Relaxed structures from a DFT study of these cases:
- RuO4 adsorbed on a full inhibitor layer of benzaldehyde (bound by benzaldehyde → C7H5O* + ½ H2; 2.5 per nm²) on bare Ru(0001)
- the reaction RuO4 → RuO3* + O* at a full inhibitor layer of benzaldehyde (bound by benzaldehyde → C7H5O* + ½ H2; 2.5 per nm²) on bare Ru(0001)
- RuO4 adsorbed on a full inhibitor layer of benzaldehyde (bound by benzaldehyde → C7H5O* + ½ H2; 2.5 per nm²), less one molecule per cell, on bare Ru(0001)

They can include metastable forms and reference structures, such as a clean host or a free molecule. Learned potentials proposed many of the starting structures, and made any amorphous part.

A slab (C28H20O8Ru101), relaxed in r2SCAN+rVV10 with the first 50 atoms held:
157
Lattice="13.485 0 0 -6.7425 11.6784 0 0 0 25" pbc="T T F"
Ru 0 1.557 6
Ru 2.697 1.557 6
Ru 5.394 1.557 6
Ru 8.091 1.557 6
Ru 10.788 1.557 6
Ru -1.349 3.893 6
Ru 1.348 3.893 6
Ru 4.045 3.893 6
Ru 6.742 3.893 6
Ru 9.439 3.893 6
Ru -2.697 6.229 6
Ru 0 6.229 6
Ru 2.697 6.229 6
Ru 5.394 6.229 6
Ru 8.091 6.229 6
Ru -4.046 8.564 6
Ru -1.349 8.564 6
Ru 1.348 8.564 6
Ru 4.045 8.564 6
Ru 6.742 8.564 6
Ru -5.394 10.9 6
Ru -2.697 10.9 6
Ru 0 10.9 6
Ru 2.697 10.9 6
Ru 5.394 10.9 6
Ru 1.348 0.779 8.126
Ru 4.045 0.779 8.126
Ru 6.742 0.779 8.126
Ru 9.439 0.779 8.126
Ru 12.136 0.779 8.126
Ru 0 3.114 8.126
Ru 2.697 3.114 8.126
Ru 5.394 3.114 8.126
Ru 8.091 3.114 8.126
Ru 10.788 3.114 8.126
Ru -1.349 5.45 8.126
Ru 1.348 5.45 8.126
Ru 4.045 5.45 8.126
Ru 6.742 5.45 8.126
Ru 9.439 5.45 8.126
Ru -2.697 7.786 8.126
Ru 0 7.786 8.126
Ru 2.697 7.786 8.126
Ru 5.394 7.786 8.126
Ru 8.091 7.786 8.126
Ru -4.046 10.121 8.126
Ru -1.349 10.121 8.126
Ru 1.348 10.121 8.126
Ru 4.045 10.121 8.126
Ru 6.742 10.121 8.126
Ru 0.011 1.547 10.207
Ru 2.714 1.546 10.235
Ru 8.083 1.557 10.217
Ru 10.78 1.562 10.239
Ru -1.363 3.911 10.23
Ru 1.355 3.905 10.23
Ru 6.75 3.892 10.241
Ru 9.443 3.901 10.236
Ru -2.696 6.244 10.241
Ru 0.002 6.218 10.249
Ru 2.697 6.225 10.239
Ru 5.389 6.235 10.239
Ru 8.086 6.236 10.239
Ru -1.344 8.554 10.242
Ru -2.686 10.883 10.249
Ru 0.005 10.894 10.224
Ru 5.389 10.908 10.235
Ru 5.394 1.558 10.26
Ru 4.065 3.901 10.267
Ru -4.041 8.56 10.262
Ru 1.354 8.564 10.261
Ru 4.04 8.575 10.253
Ru 6.738 8.57 10.262
Ru -5.39 10.9 10.251
Ru 2.691 10.899 10.257
Ru 4.061 0.724 12.3
Ru 1.349 0.832 12.308
Ru 6.745 0.759 12.269
Ru 12.157 0.775 12.303
Ru -0.013 3.103 12.28
Ru 2.743 3.122 12.312
Ru 5.414 3.085 12.318
Ru 8.101 3.088 12.303
Ru 10.766 3.139 12.315
Ru 1.335 5.423 12.333
Ru 4.027 5.49 12.31
Ru 9.427 5.477 12.324
Ru 2.713 7.727 12.323
Ru -2.655 7.758 12.304
Ru -0.023 7.751 12.287
Ru 5.405 7.788 12.281
Ru -4.006 10.145 12.329
Ru -1.341 10.082 12.331
Ru 6.756 10.154 12.312
Ru 9.401 0.81 12.352
Ru -1.339 5.475 12.377
Ru 6.747 5.464 12.366
Ru 8.071 7.823 12.359
Ru 1.319 10.094 12.411
Ru 3.996 10.127 12.382
C 5.333 11.216 13.921
C 7.082 3.689 13.958
C -1.242 4.154 13.968
O 3.553 6.734 14.063
C -2.344 10.236 14.067
O -3.162 11.272 14.1
O 11.202 3.472 14.344
O 5.975 3.161 14.364
C 0.08 3.631 14.357
C 2.53 3.751 14.441
C 1.27 4.473 14.354
C 7.527 5.023 14.388
O 6.318 10.515 14.365
C 3.95 11.133 14.399
C 8.464 0.503 14.512
C 9.872 0.651 14.468
C 1.424 1.508 14.464
C 0.172 2.209 14.471
C 2.612 2.34 14.463
C 8.941 5.355 14.451
C 6.531 6.035 14.494
C 9.299 6.729 14.498
C 6.926 7.419 14.486
C 8.305 7.769 14.525
C 3.375 9.841 14.504
C 1.12 10.868 14.547
C 1.933 9.709 14.561
H -0.603 8.251 14.717
H 7.86 1.344 14.835
H 10.331 1.574 14.802
H -0.726 1.681 14.76
H 3.551 1.904 14.781
H 3.417 4.269 14.777
H 9.635 4.615 14.826
H 5.545 5.742 14.823
H -3.176 6.984 14.809
H 6.21 8.178 14.795
H 1.468 0.537 14.944
H 1.192 5.429 14.882
H -4.902 8.751 14.885
H 4.011 9.046 14.859
H 0.102 10.793 14.9
H 1.522 8.787 14.954
C -2.255 9.485 15.331
C -1.297 8.482 15.524
Ru 3.467 6.736 15.919
O 1.791 7.068 16.195
H -3.855 10.582 16.263
C -3.127 9.791 16.391
O 4.573 7.925 16.474
O 3.874 5.197 16.563
C -1.227 7.778 16.715
H -0.464 7.019 16.84
C -3.066 9.078 17.577
C -2.123 8.066 17.74
H -3.757 9.309 18.378
H -2.077 7.513 18.67

A slab (C28H20O8Ru101), relaxed in r2SCAN+rVV10 with the first 50 atoms held:
157
Lattice="13.485 0 0 -6.7425 11.6784 0 0 0 25" pbc="T T F"
Ru 0 1.557 6
Ru 2.697 1.557 6
Ru 5.394 1.557 6
Ru 8.091 1.557 6
Ru 10.788 1.557 6
Ru -1.349 3.893 6
Ru 1.348 3.893 6
Ru 4.045 3.893 6
Ru 6.742 3.893 6
Ru 9.439 3.893 6
Ru -2.697 6.229 6
Ru 0 6.229 6
Ru 2.697 6.229 6
Ru 5.394 6.229 6
Ru 8.091 6.229 6
Ru -4.046 8.564 6
Ru -1.349 8.564 6
Ru 1.348 8.564 6
Ru 4.045 8.564 6
Ru 6.742 8.564 6
Ru -5.394 10.9 6
Ru -2.697 10.9 6
Ru 0 10.9 6
Ru 2.697 10.9 6
Ru 5.394 10.9 6
Ru 1.348 0.779 8.126
Ru 4.045 0.779 8.126
Ru 6.742 0.779 8.126
Ru 9.439 0.779 8.126
Ru 12.136 0.779 8.126
Ru 0 3.114 8.126
Ru 2.697 3.114 8.126
Ru 5.394 3.114 8.126
Ru 8.091 3.114 8.126
Ru 10.788 3.114 8.126
Ru -1.349 5.45 8.126
Ru 1.348 5.45 8.126
Ru 4.045 5.45 8.126
Ru 6.742 5.45 8.126
Ru 9.439 5.45 8.126
Ru -2.697 7.786 8.126
Ru 0 7.786 8.126
Ru 2.697 7.786 8.126
Ru 5.394 7.786 8.126
Ru 8.091 7.786 8.126
Ru -4.046 10.121 8.126
Ru -1.349 10.121 8.126
Ru 1.348 10.121 8.126
Ru 4.045 10.121 8.126
Ru 6.742 10.121 8.126
Ru 0.009 1.549 10.207
Ru 2.722 1.55 10.241
Ru 8.082 1.558 10.217
Ru 10.78 1.559 10.243
Ru -1.358 3.904 10.229
Ru 1.357 3.904 10.23
Ru 6.748 3.892 10.243
Ru 9.444 3.902 10.239
Ru -2.689 6.241 10.241
Ru 2.703 6.231 10.243
Ru 5.39 6.228 10.234
Ru 8.087 6.237 10.24
Ru -1.344 8.556 10.242
Ru 4.039 8.578 10.246
Ru 0.005 10.896 10.221
Ru 5.392 10.912 10.234
Ru 5.392 1.556 10.266
Ru 4.057 3.893 10.277
Ru -0.008 6.225 10.252
Ru -4.04 8.554 10.261
Ru 1.356 8.566 10.256
Ru 6.739 8.568 10.266
Ru -5.391 10.898 10.253
Ru -2.686 10.885 10.251
Ru 2.69 10.901 10.255
Ru 4.067 0.717 12.311
Ru 1.349 0.818 12.304
Ru 6.743 0.759 12.271
Ru 9.401 0.809 12.35
Ru 12.158 0.78 12.31
Ru -0.001 3.107 12.275
Ru 2.732 3.138 12.346
Ru 5.411 3.088 12.323
Ru 8.102 3.087 12.305
Ru 10.769 3.137 12.316
Ru 1.336 5.507 12.301
Ru 4.036 5.499 12.302
Ru 9.43 5.478 12.325
Ru -0.024 7.746 12.288
Ru 2.723 7.733 12.313
Ru -2.65 7.753 12.308
Ru 5.397 7.782 12.278
Ru -4.015 10.148 12.321
Ru -1.347 10.087 12.33
Ru 6.757 10.149 12.309
Ru -1.332 5.469 12.391
Ru 6.753 5.464 12.369
Ru 8.073 7.822 12.363
Ru 1.317 10.094 12.405
Ru 4 10.138 12.375
C 5.317 11.195 13.91
C 7.084 3.683 13.96
C -1.204 4.105 13.967
O 3.645 6.76 14.028
C -2.333 10.176 14.074
O -3.199 11.175 14.101
C 1.336 4.205 14.208
O 11.219 3.458 14.349
O 5.976 3.16 14.37
C 0.09 3.493 14.356
C 7.534 5.017 14.389
H 1.295 5.301 14.433
O 6.301 10.492 14.359
C 3.938 11.116 14.394
C 8.446 0.466 14.514
C 9.853 0.629 14.469
C 1.366 1.341 14.503
C 0.133 2.071 14.501
C 2.589 2.108 14.504
C 2.573 3.519 14.473
C 8.949 5.345 14.452
C 6.54 6.03 14.504
C 9.311 6.718 14.501
C 6.938 7.413 14.507
C 8.318 7.76 14.534
C 3.378 9.818 14.493
C 1.939 9.673 14.56
C 1.116 10.824 14.551
H -0.58 8.189 14.719
H 7.832 1.301 14.835
H -0.776 1.582 14.816
H 3.504 1.628 14.825
H 10.302 1.554 14.809
H 3.443 4.047 14.837
H 9.642 4.603 14.827
H 5.552 5.741 14.829
H -3.165 6.969 14.814
H 6.225 8.176 14.811
H 4.02 9.023 14.832
H 1.371 0.35 14.938
H -4.884 8.741 14.894
H 1.533 8.741 14.939
H 0.099 10.739 14.905
C -2.221 9.437 15.343
C -1.26 8.436 15.532
O 1.62 6.716 15.813
Ru 3.363 6.649 15.871
H -3.807 10.544 16.289
C -3.076 9.755 16.413
O 3.885 5.147 16.517
O 4.123 7.988 16.618
C -1.171 7.746 16.73
H -0.41 6.985 16.845
C -2.996 9.057 17.607
C -2.05 8.048 17.767
H -3.673 9.3 18.417
H -1.991 7.504 18.702

A slab (C28H20O8Ru101, net moment 1.6 μB), relaxed in r2SCAN+rVV10 with the first 50 atoms held:
157
Lattice="13.485 0 0 -6.7425 11.6784 0 0 0 25" pbc="T T F"
Ru 0 1.557 6
Ru 2.697 1.557 6
Ru 5.394 1.557 6
Ru 8.091 1.557 6
Ru 10.788 1.557 6
Ru -1.349 3.893 6
Ru 1.348 3.893 6
Ru 4.045 3.893 6
Ru 6.742 3.893 6
Ru 9.439 3.893 6
Ru -2.697 6.229 6
Ru 0 6.229 6
Ru 2.697 6.229 6
Ru 5.394 6.229 6
Ru 8.091 6.229 6
Ru -4.046 8.564 6
Ru -1.349 8.564 6
Ru 1.348 8.564 6
Ru 4.045 8.564 6
Ru 6.742 8.564 6
Ru -5.394 10.9 6
Ru -2.697 10.9 6
Ru 0 10.9 6
Ru 2.697 10.9 6
Ru 5.394 10.9 6
Ru 1.348 0.779 8.126
Ru 4.045 0.779 8.126
Ru 6.742 0.779 8.126
Ru 9.439 0.779 8.126
Ru 12.136 0.779 8.126
Ru 0 3.114 8.126
Ru 2.697 3.114 8.126
Ru 5.394 3.114 8.126
Ru 8.091 3.114 8.126
Ru 10.788 3.114 8.126
Ru -1.349 5.45 8.126
Ru 1.348 5.45 8.126
Ru 4.045 5.45 8.126
Ru 6.742 5.45 8.126
Ru 9.439 5.45 8.126
Ru -2.697 7.786 8.126
Ru 0 7.786 8.126
Ru 2.697 7.786 8.126
Ru 5.394 7.786 8.126
Ru 8.091 7.786 8.126
Ru -4.046 10.121 8.126
Ru -1.349 10.121 8.126
Ru 1.348 10.121 8.126
Ru 4.045 10.121 8.126
Ru 6.742 10.121 8.126
Ru 0.012 1.547 10.207
Ru 2.714 1.545 10.238
Ru 8.082 1.557 10.215
Ru 10.78 1.562 10.237
Ru -1.361 3.911 10.229
Ru 1.357 3.906 10.231
Ru 6.749 3.893 10.242
Ru 9.444 3.901 10.234
Ru -2.694 6.244 10.24
Ru 0.002 6.218 10.25
Ru 2.697 6.223 10.233
Ru 5.393 6.232 10.241
Ru 8.086 6.238 10.242
Ru -1.344 8.554 10.242
Ru -2.687 10.884 10.249
Ru 0.004 10.896 10.222
Ru 5.39 10.908 10.236
Ru 5.394 1.557 10.261
Ru 4.063 3.897 10.266
Ru -4.043 8.56 10.263
Ru 1.349 8.566 10.26
Ru 4.04 8.577 10.252
Ru 6.733 8.566 10.277
Ru -5.391 10.899 10.253
Ru 2.691 10.899 10.256
Ru 4.062 0.724 12.302
Ru 1.349 0.829 12.308
Ru 6.747 0.76 12.27
Ru 9.402 0.814 12.35
Ru 12.157 0.778 12.301
Ru -0.008 3.104 12.278
Ru 2.744 3.125 12.317
Ru 5.416 3.088 12.32
Ru 8.104 3.09 12.297
Ru 10.77 3.138 12.312
Ru 1.335 5.433 12.334
Ru 4.028 5.494 12.303
Ru 9.433 5.478 12.321
Ru 2.717 7.722 12.311
Ru -2.656 7.758 12.304
Ru -0.019 7.751 12.288
Ru 5.369 7.775 12.3
Ru -4.007 10.146 12.329
Ru -1.342 10.084 12.328
Ru 6.754 10.155 12.317
Ru -1.337 5.475 12.377
Ru 6.757 5.464 12.371
Ru 8.076 7.823 12.361
Ru 1.318 10.096 12.405
Ru 3.995 10.137 12.378
C 5.328 11.221 13.921
C 7.102 3.694 13.956
C -1.233 4.149 13.965
O 3.758 6.846 13.979
C -2.334 10.231 14.069
O -3.164 11.259 14.103
O 11.211 3.465 14.34
O 5.995 3.168 14.363
C 0.087 3.623 14.356
C 2.538 3.745 14.449
C 1.278 4.459 14.351
C 7.561 5.021 14.392
O 6.311 10.52 14.367
C 3.943 11.148 14.398
C 8.463 0.527 14.511
C 9.871 0.669 14.468
C 1.432 1.503 14.469
C 0.179 2.201 14.472
C 2.621 2.333 14.466
C 8.975 5.349 14.45
C 6.572 6.034 14.505
C 9.337 6.722 14.494
C 6.967 7.417 14.511
C 8.343 7.764 14.532
C 3.362 9.861 14.499
C 1.113 10.894 14.544
C 1.922 9.733 14.559
H -0.57 8.262 14.7
H 7.861 1.369 14.833
H 10.333 1.59 14.799
H -0.718 1.674 14.763
H 3.558 1.896 14.787
H 3.417 4.27 14.798
H 9.671 4.607 14.818
H 5.589 5.733 14.831
H -3.136 6.975 14.8
H 6.252 8.172 14.828
H 3.997 9.062 14.847
H 1.475 0.53 14.947
H 1.21 5.43 14.853
H -4.857 8.746 14.886
H 0.093 10.823 14.895
H 1.518 8.808 14.953
C -2.226 9.483 15.333
C -1.255 8.489 15.516
Ru 3.567 6.782 15.903
O 1.852 7.052 16.036
H -3.823 10.568 16.283
C -3.086 9.784 16.403
O 4.065 5.23 16.459
O 4.577 8.037 16.517
C -1.158 7.793 16.709
H -0.382 7.047 16.825
C -3.001 9.076 17.59
C -2.043 8.077 17.745
H -3.684 9.303 18.4
H -1.978 7.529 18.677

A slab (C28H20O4Ru100), relaxed in r2SCAN+rVV10 with the first 50 atoms held:
152
Lattice="13.485 0 0 -6.7425 11.6784 0 0 0 27.5" pbc="T T F"
Ru 0 1.557 6
Ru 2.697 1.557 6
Ru 5.394 1.557 6
Ru 8.091 1.557 6
Ru 10.788 1.557 6
Ru -1.349 3.893 6
Ru 1.348 3.893 6
Ru 4.045 3.893 6
Ru 6.742 3.893 6
Ru 9.439 3.893 6
Ru -2.697 6.229 6
Ru 0 6.229 6
Ru 2.697 6.229 6
Ru 5.394 6.229 6
Ru 8.091 6.229 6
Ru -4.046 8.564 6
Ru -1.349 8.564 6
Ru 1.348 8.564 6
Ru 4.045 8.564 6
Ru 6.742 8.564 6
Ru -5.394 10.9 6
Ru -2.697 10.9 6
Ru 0 10.9 6
Ru 2.697 10.9 6
Ru 5.394 10.9 6
Ru 1.348 0.779 8.126
Ru 4.045 0.779 8.126
Ru 6.742 0.779 8.126
Ru 9.439 0.779 8.126
Ru 12.136 0.779 8.126
Ru 0 3.114 8.126
Ru 2.697 3.114 8.126
Ru 5.394 3.114 8.126
Ru 8.091 3.114 8.126
Ru 10.788 3.114 8.126
Ru -1.349 5.45 8.126
Ru 1.348 5.45 8.126
Ru 4.045 5.45 8.126
Ru 6.742 5.45 8.126
Ru 9.439 5.45 8.126
Ru -2.697 7.786 8.126
Ru 0 7.786 8.126
Ru 2.697 7.786 8.126
Ru 5.394 7.786 8.126
Ru 8.091 7.786 8.126
Ru -4.046 10.121 8.126
Ru -1.349 10.121 8.126
Ru 1.348 10.121 8.126
Ru 4.045 10.121 8.126
Ru 6.742 10.121 8.126
Ru 2.695 1.558 10.249
Ru 5.385 1.553 10.247
Ru 8.091 1.554 10.218
Ru 10.779 1.557 10.248
Ru -1.35 3.893 10.24
Ru 4.05 3.892 10.247
Ru 6.752 3.889 10.244
Ru 9.439 3.892 10.247
Ru -2.696 6.244 10.231
Ru 2.713 6.225 10.232
Ru 5.391 6.234 10.244
Ru 8.079 6.236 10.247
Ru -1.339 8.554 10.24
Ru 1.343 8.56 10.246
Ru 6.737 8.565 10.242
Ru -2.687 10.887 10.249
Ru 0.002 10.885 10.234
Ru 2.696 10.902 10.236
Ru 5.394 10.902 10.242
Ru 0.007 1.552 10.251
Ru 1.35 3.895 10.254
Ru 0.012 6.224 10.251
Ru -4.046 8.567 10.255
Ru 4.047 8.564 10.268
Ru -5.391 10.906 10.251
Ru 1.346 0.743 12.289
Ru 4.067 0.735 12.312
Ru 12.126 0.728 12.324
Ru 6.774 0.753 12.264
Ru 5.413 3.093 12.312
Ru 8.111 3.068 12.326
Ru 10.768 3.124 12.329
Ru -1.369 5.49 12.33
Ru 4.033 5.482 12.281
Ru 9.435 5.489 12.333
Ru -2.66 7.777 12.291
Ru -0.003 7.802 12.302
Ru 2.697 7.807 12.287
Ru 5.367 7.807 12.296
Ru -4.064 10.13 12.282
Ru 1.361 10.091 12.295
Ru 4.036 10.085 12.281
Ru 6.758 10.157 12.278
Ru 9.459 0.761 12.376
Ru 0.04 3.115 12.378
Ru 2.725 3.084 12.369
Ru 1.38 5.473 12.36
Ru 6.736 5.463 12.37
Ru 8.058 7.838 12.394
Ru -1.345 10.117 12.397
C 7.065 3.682 13.966
C -1.3 4.244 13.956
C 10.212 0.706 14.237
C -1.895 10.71 14.228
O 4.286 0.178 14.345
O 11.475 0.625 14.354
O 5.956 3.161 14.366
O 11.231 3.47 14.357
C 0.079 4.025 14.399
C 7.506 5.023 14.39
C 1.968 2.44 14.519
C 0.542 2.675 14.511
C 2.885 3.526 14.525
C 2.39 4.886 14.501
C 0.995 5.154 14.474
C 8.931 5.308 14.465
C 6.539 6.075 14.499
C 9.356 6.658 14.522
C 7.009 7.447 14.512
C 8.403 7.74 14.554
H 7.613 0.048 14.676
H 2.34 1.465 14.819
H -0.141 1.897 14.832
H 9.589 4.524 14.82
H 3.061 5.677 14.827
H 5.536 5.857 14.846
H -3.108 6.874 14.832
H 6.313 8.224 14.817
H 3.901 3.356 14.856
H 0.613 6.09 14.865
H -4.752 8.7 14.933
H -0.108 8.768 14.876
C 8.069 0.547 15.532
C 9.42 0.899 15.468
C -1.851 9.878 15.452
C -0.885 8.882 15.63
H -3.569 10.842 16.302
C -2.829 10.062 16.439
H 11.06 1.802 16.512
C 10.017 1.516 16.574
H 6.273 0.533 16.697
C 7.321 0.81 16.667
C -0.904 8.08 16.761
H -0.14 7.323 16.9
C -2.859 9.241 17.557
C 9.263 1.796 17.703
C -1.899 8.247 17.72
C 7.916 1.445 17.752
H -3.634 9.374 18.303
H 9.723 2.295 18.548
H 7.33 1.67 18.636
H -1.922 7.609 18.594

A slab (C28H20O8Ru101), relaxed in r2SCAN+rVV10 with the first 50 atoms held:
157
Lattice="13.485 0 0 -6.7425 11.6784 0 0 0 25" pbc="T T F"
Ru 0 1.557 6
Ru 2.697 1.557 6
Ru 5.394 1.557 6
Ru 8.091 1.557 6
Ru 10.788 1.557 6
Ru -1.349 3.893 6
Ru 1.348 3.893 6
Ru 4.045 3.893 6
Ru 6.742 3.893 6
Ru 9.439 3.893 6
Ru -2.697 6.229 6
Ru 0 6.229 6
Ru 2.697 6.229 6
Ru 5.394 6.229 6
Ru 8.091 6.229 6
Ru -4.046 8.564 6
Ru -1.349 8.564 6
Ru 1.348 8.564 6
Ru 4.045 8.564 6
Ru 6.742 8.564 6
Ru -5.394 10.9 6
Ru -2.697 10.9 6
Ru 0 10.9 6
Ru 2.697 10.9 6
Ru 5.394 10.9 6
Ru 1.348 0.779 8.126
Ru 4.045 0.779 8.126
Ru 6.742 0.779 8.126
Ru 9.439 0.779 8.126
Ru 12.136 0.779 8.126
Ru 0 3.114 8.126
Ru 2.697 3.114 8.126
Ru 5.394 3.114 8.126
Ru 8.091 3.114 8.126
Ru 10.788 3.114 8.126
Ru -1.349 5.45 8.126
Ru 1.348 5.45 8.126
Ru 4.045 5.45 8.126
Ru 6.742 5.45 8.126
Ru 9.439 5.45 8.126
Ru -2.697 7.786 8.126
Ru 0 7.786 8.126
Ru 2.697 7.786 8.126
Ru 5.394 7.786 8.126
Ru 8.091 7.786 8.126
Ru -4.046 10.121 8.126
Ru -1.349 10.121 8.126
Ru 1.348 10.121 8.126
Ru 4.045 10.121 8.126
Ru 6.742 10.121 8.126
Ru 0.001 1.549 10.24
Ru 8.091 1.566 10.247
Ru -1.359 3.895 10.232
Ru 1.355 3.89 10.234
Ru 6.761 3.897 10.242
Ru 9.439 3.891 10.242
Ru -2.698 6.245 10.222
Ru 0.023 6.228 10.245
Ru 2.71 6.227 10.231
Ru 5.4 6.233 10.236
Ru -4.044 8.568 10.246
Ru -1.343 8.556 10.242
Ru 1.345 8.566 10.228
Ru 6.751 8.57 10.24
Ru -2.689 10.889 10.242
Ru -0.002 10.9 10.239
Ru 2.673 10.919 10.248
Ru 5.42 10.901 10.219
Ru 2.692 1.557 10.255
Ru 5.396 1.552 10.254
Ru 10.777 1.558 10.271
Ru 4.047 3.89 10.251
Ru 8.076 6.244 10.262
Ru 4.049 8.553 10.254
Ru -5.387 10.91 10.254
Ru 4.064 0.735 12.299
Ru 12.123 0.745 12.315
Ru 1.335 0.778 12.31
Ru 6.746 0.772 12.291
Ru 0.024 3.121 12.349
Ru 2.748 3.09 12.35
Ru 5.405 3.124 12.293
Ru 8.093 3.09 12.344
Ru 10.771 3.131 12.321
Ru 1.342 5.426 12.313
Ru -1.335 5.491 12.315
Ru 4.049 5.533 12.287
Ru 9.459 5.485 12.343
Ru -2.677 7.775 12.279
Ru -0.029 7.766 12.283
Ru 1.356 10.023 12.294
Ru -4.064 10.123 12.277
Ru 6.754 10.137 12.312
Ru 4.023 10.205 12.268
Ru 9.411 0.798 12.391
Ru 6.768 5.496 12.39
Ru 5.353 7.779 12.408
Ru 8.093 7.819 12.428
Ru -1.37 10.12 12.365
Ru 2.65 7.804 12.5
O 4.026 6.945 13.73
O 5.401 9.349 13.777
C 6.997 3.777 13.949
C -1.188 4.27 13.939
O 1.991 9.021 14.04
C -1.993 10.636 14.199
O 4.164 0.099 14.313
O 11.719 0.376 14.334
O 5.848 3.342 14.342
O 11.31 3.524 14.319
C 3.787 11.51 14.287
C 0.16 3.933 14.384
C 1.228 4.928 14.438
C 7.578 5.043 14.414
C 1.774 2.063 14.476
C 0.421 2.528 14.495
C 2.844 3.01 14.54
C 2.562 4.405 14.517
C 9.023 5.136 14.47
C 6.783 6.212 14.545
C 9.66 6.391 14.519
C 8.863 7.599 14.548
H 1.028 10.909 14.527
C 7.453 7.5 14.59
H 1.992 1.034 14.756
H -0.376 1.857 14.786
H 9.566 4.259 14.779
H 3.36 5.079 14.804
H -2.791 6.446 14.842
H -0.28 8.606 14.759
Ru 3.714 9.532 14.763
C 8.063 0.186 14.942
C 9.422 0.6 14.921
H 3.825 2.679 14.852
H 1.023 5.882 14.916
H 5.748 6.15 14.857
H 6.884 8.354 14.93
H -4.152 8.509 14.898
C -1.919 9.823 15.431
C -1.002 8.773 15.555
H 6.086 0.58 15.674
C 7.118 0.901 15.673
C 9.784 1.691 15.735
H 10.823 1.97 15.78
C 7.501 1.99 16.443
O 3.829 9.774 16.443
H -3.501 10.906 16.4
C 8.84 2.364 16.488
C -2.799 10.085 16.491
C -0.98 7.989 16.698
H -0.254 7.189 16.789
H 6.76 2.53 17.019
H 9.155 3.185 17.123
C -2.789 9.285 17.624
C -1.884 8.232 17.727
H -3.49 9.479 18.426
H -1.877 7.609 18.613

A slab (C21H15O7Ru101), relaxed in r2SCAN+rVV10 with the first 50 atoms held:
144
Lattice="13.485 0 0 -6.7425 11.6784 0 0 0 22.5" pbc="T T F"
Ru 0 1.557 6
Ru 2.697 1.557 6
Ru 5.394 1.557 6
Ru 8.091 1.557 6
Ru 10.788 1.557 6
Ru -1.349 3.893 6
Ru 1.348 3.893 6
Ru 4.045 3.893 6
Ru 6.742 3.893 6
Ru 9.439 3.893 6
Ru -2.697 6.229 6
Ru 0 6.229 6
Ru 2.697 6.229 6
Ru 5.394 6.229 6
Ru 8.091 6.229 6
Ru -4.046 8.564 6
Ru -1.349 8.564 6
Ru 1.348 8.564 6
Ru 4.045 8.564 6
Ru 6.742 8.564 6
Ru -5.394 10.9 6
Ru -2.697 10.9 6
Ru 0 10.9 6
Ru 2.697 10.9 6
Ru 5.394 10.9 6
Ru 1.348 0.779 8.126
Ru 4.045 0.779 8.126
Ru 6.742 0.779 8.126
Ru 9.439 0.779 8.126
Ru 12.136 0.779 8.126
Ru 0 3.114 8.126
Ru 2.697 3.114 8.126
Ru 5.394 3.114 8.126
Ru 8.091 3.114 8.126
Ru 10.788 3.114 8.126
Ru -1.349 5.45 8.126
Ru 1.348 5.45 8.126
Ru 4.045 5.45 8.126
Ru 6.742 5.45 8.126
Ru 9.439 5.45 8.126
Ru -2.697 7.786 8.126
Ru 0 7.786 8.126
Ru 2.697 7.786 8.126
Ru 5.394 7.786 8.126
Ru 8.091 7.786 8.126
Ru -4.046 10.121 8.126
Ru -1.349 10.121 8.126
Ru 1.348 10.121 8.126
Ru 4.045 10.121 8.126
Ru 6.742 10.121 8.126
Ru 2.703 1.548 10.246
Ru 8.088 1.55 10.222
Ru 0.021 1.564 10.243
Ru 5.404 1.559 10.235
Ru 10.784 1.557 10.246
Ru -1.343 3.883 10.235
Ru 4.053 3.892 10.241
Ru 6.757 3.896 10.237
Ru 9.446 3.897 10.239
Ru -2.695 6.247 10.231
Ru 0.012 6.218 10.239
Ru 2.712 6.226 10.241
Ru 5.393 6.227 10.242
Ru 8.089 6.23 10.234
Ru -1.342 8.561 10.229
Ru 1.358 8.551 10.235
Ru 4.045 8.567 10.243
Ru 6.744 8.566 10.242
Ru -5.398 10.902 10.233
Ru 2.698 10.902 10.245
Ru 5.389 10.908 10.238
Ru 1.353 3.894 10.254
Ru -4.034 8.551 10.27
Ru -2.69 10.886 10.266
Ru -0.016 10.875 10.266
Ru 1.389 0.733 12.314
Ru 4.129 0.824 12.312
Ru 6.75 0.767 12.267
Ru 9.413 0.787 12.34
Ru 12.157 0.772 12.316
Ru 5.433 3.11 12.294
Ru 8.115 3.091 12.303
Ru 10.774 3.098 12.321
Ru -1.378 5.407 12.31
Ru 4.034 5.474 12.269
Ru 9.44 5.487 12.332
Ru -2.698 7.737 12.341
Ru 0.05 7.726 12.313
Ru 2.695 7.779 12.267
Ru 5.384 7.76 12.278
Ru 6.718 10.129 12.294
Ru 0.049 3.091 12.384
Ru 2.715 3.109 12.368
Ru 1.377 5.482 12.377
Ru 6.742 5.471 12.367
Ru 8.078 7.82 12.356
Ru -4.096 10.139 12.37
Ru -1.364 10.115 12.408
Ru 1.345 10.094 12.377
Ru 4.006 10.11 12.382
O -1.255 8.425 13.553
C 7.102 3.703 13.958
C -1.347 4.192 13.969
O -4.662 11.125 14.028
C 5.337 11.232 13.968
O 4.448 0.89 14.246
O 5.989 3.18 14.344
O 11.21 3.397 14.382
C 0.044 4.048 14.411
C 7.514 5.044 14.388
O 6.282 10.449 14.352
C 3.948 11.038 14.405
C 8.39 0.252 14.499
C 9.786 0.5 14.47
C 2.052 2.627 14.549
C 0.61 2.744 14.531
C 2.881 3.774 14.522
C 2.282 5.095 14.519
C 0.874 5.241 14.489
C 8.93 5.377 14.465
C 6.504 6.054 14.497
C 9.297 6.745 14.54
C 6.917 7.434 14.486
C 8.298 7.782 14.539
C 2.029 9.48 14.539
C 3.462 9.695 14.515
C 1.133 10.581 14.535
Ru -2.849 10.827 14.5
H 7.719 1.054 14.799
H 10.181 1.443 14.829
H 3.913 3.667 14.836
H 9.612 4.618 14.83
H 5.508 5.792 14.836
H 6.213 8.214 14.763
H 2.494 1.693 14.867
H 0.003 1.914 14.87
H 2.886 5.928 14.868
H 0.405 6.146 14.857
H -3.187 7.008 14.87
H 1.651 8.521 14.878
H -4.923 8.769 14.898
H 4.117 8.915 14.881
H 0.119 10.424 14.882
O -2.276 9.844 15.742
